Relaxed structures: Li2Ba2ZrS5

Biaxial strain was applied to Li2Ba2ZrS5 in the (001) plane. Positive strain is tensile. Indices refer to the conventional cell of the ordered crystal (C2/m). The atoms and the rest of the lattice relaxed, so that the only stress is the imposed one.

Li2Ba2ZrS5 (C2/m), relaxed in r2SCAN+D3(BJ) (our DFT code):
{"group": "C2/m", "cell": {"a": 13.568, "b": 4.01, "c": 9.573, "beta": 118.22}, "sites": [["Ba", "4i", 0.1744, 0, 0.7205], ["Li", "4i", 0.0678, 0.5, 0.3186], ["S", "2d", 0, 0.5, 0.5], ["S", "4i", 0.1027, 0.5, 0.94], ["S", "4i", 0.1497, 0, 0.2875], ["Zr", "2a", 0, 0, 0]]}

Li2Ba2ZrS5 (C2/m), relaxed in WC (SIESTA):
{"group": "C2/m", "cell": {"a": 13.531, "b": 4.005, "c": 9.667, "beta": 119.13}, "sites": [["Ba", "4i", 0.1723, 0, 0.7275], ["Li", "4i", 0.0761, 0.5, 0.3271], ["S", "2d", 0, 0.5, 0.5], ["S", "4i", 0.1009, 0.5, 0.9385], ["S", "4i", 0.1557, 0, 0.2855], ["Zr", "2a", 0, 0, 0]]}

Li2Ba2ZrS5 (C2/m), -1% biaxial strain in the (001) plane, relaxed in r2SCAN (our DFT code):
{"group": "C2/m", "cell": {"a": 13.519, "b": 3.988, "c": 9.755, "beta": 117.92}, "sites": [["Ba", "4i", 0.1734, 0, 0.7236], ["Li", "4i", 0.0683, 0.5, 0.3192], ["S", "2d", 0, 0.5, 0.5], ["S", "4i", 0.1028, 0.5, 0.9394], ["S", "4i", 0.1491, 0, 0.2818], ["Zr", "2a", 0, 0, 0]]}

Li2Ba2ZrS5 (C2/m), -1% biaxial strain in the (001) plane, relaxed in PBEsol (our DFT code):
{"group": "C2/m", "cell": {"a": 13.344, "b": 3.938, "c": 9.633, "beta": 118.25}, "sites": [["Ba", "4i", 0.1729, 0, 0.7258], ["Li", "4i", 0.0707, 0.5, 0.3207], ["S", "2d", 0, 0.5, 0.5], ["S", "4i", 0.1032, 0.5, 0.939], ["S", "4i", 0.1526, 0, 0.2838], ["Zr", "2a", 0, 0, 0]]}

Li2Ba2ZrS5 (C2/m), -1% biaxial strain in the (001) plane, relaxed in WC (SIESTA):
{"group": "C2/m", "cell": {"a": 13.387, "b": 3.966, "c": 9.723, "beta": 118.68}, "sites": [["Ba", "4i", 0.1718, 0, 0.7281], ["Li", "4i", 0.0749, 0.5, 0.3261], ["S", "2d", 0, 0.5, 0.5], ["S", "4i", 0.1026, 0.5, 0.939], ["S", "4i", 0.1545, 0, 0.2832], ["Zr", "2a", 0, 0, 0]]}

Li2Ba2ZrS5 (C2/m), -0.5% biaxial strain in the (001) plane, relaxed in r2SCAN (our DFT code):
{"group": "C2/m", "cell": {"a": 13.588, "b": 4.008, "c": 9.727, "beta": 118.12}, "sites": [["Ba", "4i", 0.1737, 0, 0.723], ["Li", "4i", 0.0685, 0.5, 0.3193], ["S", "2d", 0, 0.5, 0.5], ["S", "4i", 0.1022, 0.5, 0.9395], ["S", "4i", 0.1495, 0, 0.2829], ["Zr", "2a", 0, 0, 0]]}

Li2Ba2ZrS5 (C2/m), -0.5% biaxial strain in the (001) plane, relaxed in PBEsol (our DFT code):
{"group": "C2/m", "cell": {"a": 13.412, "b": 3.958, "c": 9.604, "beta": 118.46}, "sites": [["Ba", "4i", 0.1731, 0, 0.7254], ["Li", "4i", 0.0712, 0.5, 0.3211], ["S", "2d", 0, 0.5, 0.5], ["S", "4i", 0.1025, 0.5, 0.9389], ["S", "4i", 0.1531, 0, 0.2849], ["Zr", "2a", 0, 0, 0]]}

Li2Ba2ZrS5 (C2/m), -0.5% biaxial strain in the (001) plane, relaxed in WC (SIESTA):
{"group": "C2/m", "cell": {"a": 13.455, "b": 3.986, "c": 9.693, "beta": 118.9}, "sites": [["Ba", "4i", 0.172, 0, 0.7278], ["Li", "4i", 0.0755, 0.5, 0.3266], ["S", "2d", 0, 0.5, 0.5], ["S", "4i", 0.1018, 0.5, 0.9387], ["S", "4i", 0.1551, 0, 0.2844], ["Zr", "2a", 0, 0, 0]]}

Li2Ba2ZrS5 (C2/m), +0.5% biaxial strain in the (001) plane, relaxed in r2SCAN (our DFT code):
{"group": "C2/m", "cell": {"a": 13.724, "b": 4.048, "c": 9.673, "beta": 118.52}, "sites": [["Ba", "4i", 0.1743, 0, 0.7216], ["Li", "4i", 0.0686, 0.5, 0.3191], ["S", "2d", 0, 0.5, 0.5], ["S", "4i", 0.1011, 0.5, 0.9399], ["S", "4i", 0.15, 0, 0.2852], ["Zr", "2a", 0, 0, 0]]}

Li2Ba2ZrS5 (C2/m), +0.5% biaxial strain in the (001) plane, relaxed in PBEsol (our DFT code):
{"group": "C2/m", "cell": {"a": 13.546, "b": 3.998, "c": 9.547, "beta": 118.86}, "sites": [["Ba", "4i", 0.1737, 0, 0.7242], ["Li", "4i", 0.0719, 0.5, 0.3215], ["S", "2d", 0, 0.5, 0.5], ["S", "4i", 0.1011, 0.5, 0.939], ["S", "4i", 0.1538, 0, 0.2873], ["Zr", "2a", 0, 0, 0]]}

Li2Ba2ZrS5 (C2/m), +0.5% biaxial strain in the (001) plane, relaxed in WC (SIESTA):
{"group": "C2/m", "cell": {"a": 13.59, "b": 4.026, "c": 9.64, "beta": 119.33}, "sites": [["Ba", "4i", 0.1725, 0, 0.727], ["Li", "4i", 0.0765, 0.5, 0.3275], ["S", "2d", 0, 0.5, 0.5], ["S", "4i", 0.1002, 0.5, 0.9385], ["S", "4i", 0.1561, 0, 0.2866], ["Zr", "2a", 0, 0, 0]]}

Li2Ba2ZrS5 (C2/m), +1% biaxial strain in the (001) plane, relaxed in r2SCAN (our DFT code):
{"group": "C2/m", "cell": {"a": 13.793, "b": 4.068, "c": 9.646, "beta": 118.72}, "sites": [["Ba", "4i", 0.1747, 0, 0.7207], ["Li", "4i", 0.0685, 0.5, 0.319], ["S", "2d", 0, 0.5, 0.5], ["S", "4i", 0.1006, 0.5, 0.9402], ["S", "4i", 0.1501, 0, 0.2864], ["Zr", "2a", 0, 0, 0]]}

Li2Ba2ZrS5 (C2/m), +1% biaxial strain in the (001) plane, relaxed in PBEsol (our DFT code):
{"group": "C2/m", "cell": {"a": 13.614, "b": 4.018, "c": 9.519, "beta": 119.06}, "sites": [["Ba", "4i", 0.174, 0, 0.7235], ["Li", "4i", 0.0721, 0.5, 0.3217], ["S", "2d", 0, 0.5, 0.5], ["S", "4i", 0.1005, 0.5, 0.9392], ["S", "4i", 0.1541, 0, 0.2885], ["Zr", "2a", 0, 0, 0]]}

Li2Ba2ZrS5 (C2/m), +1% biaxial strain in the (001) plane, relaxed in r2SCAN+D3(BJ) (our DFT code):
{"group": "C2/m", "cell": {"a": 13.705, "b": 4.05, "c": 9.52, "beta": 118.62}, "sites": [["Ba", "4i", 0.175, 0, 0.7189], ["Li", "4i", 0.0681, 0.5, 0.3186], ["S", "2d", 0, 0.5, 0.5], ["S", "4i", 0.1016, 0.5, 0.9405], ["S", "4i", 0.1502, 0, 0.2899], ["Zr", "2a", 0, 0, 0]]}

Li2Ba2ZrS5 (C2/m), +1% biaxial strain in the (001) plane, relaxed in WC (SIESTA):
{"group": "C2/m", "cell": {"a": 13.658, "b": 4.046, "c": 9.614, "beta": 119.54}, "sites": [["Ba", "4i", 0.1728, 0, 0.7265], ["Li", "4i", 0.0769, 0.5, 0.3278], ["S", "2d", 0, 0.5, 0.5], ["S", "4i", 0.0996, 0.5, 0.9385], ["S", "4i", 0.1566, 0, 0.2878], ["Zr", "2a", 0, 0, 0]]}

Li2Ba2ZrS5 (C2/m), +1% biaxial strain in the (001) plane, other dimensions held, relaxed in r2SCAN (our DFT code):
{"group": "C2/m", "cell": {"a": 13.793, "b": 4.068, "c": 9.718, "beta": 118.55}, "sites": [["Ba", "4i", 0.1743, 0, 0.7218], ["Li", "4i", 0.0685, 0.5, 0.3189], ["S", "2d", 0, 0.5, 0.5], ["S", "4i", 0.1005, 0.5, 0.9399], ["S", "4i", 0.1499, 0, 0.2838], ["Zr", "2a", 0, 0, 0]]}

Li2Ba2ZrS5 (C2/m), +1% biaxial strain in the (001) plane, other dimensions held, relaxed in PBEsol (our DFT code):
{"group": "C2/m", "cell": {"a": 13.614, "b": 4.018, "c": 9.598, "beta": 118.9}, "sites": [["Ba", "4i", 0.1736, 0, 0.7247], ["Li", "4i", 0.072, 0.5, 0.3214], ["S", "2d", 0, 0.5, 0.5], ["S", "4i", 0.1004, 0.5, 0.9389], ["S", "4i", 0.1538, 0, 0.2857], ["Zr", "2a", 0, 0, 0]]}

Li2Ba2ZrS5 (C2/m), +1% biaxial strain in the (001) plane, other dimensions held, relaxed in WC (SIESTA):
{"group": "C2/m", "cell": {"a": 13.658, "b": 4.046, "c": 9.681, "beta": 119.29}, "sites": [["Ba", "4i", 0.1725, 0, 0.727], ["Li", "4i", 0.0762, 0.5, 0.3267], ["S", "2d", 0, 0.5, 0.5], ["S", "4i", 0.0998, 0.5, 0.9386], ["S", "4i", 0.1558, 0, 0.285], ["Zr", "2a", 0, 0, 0]]}
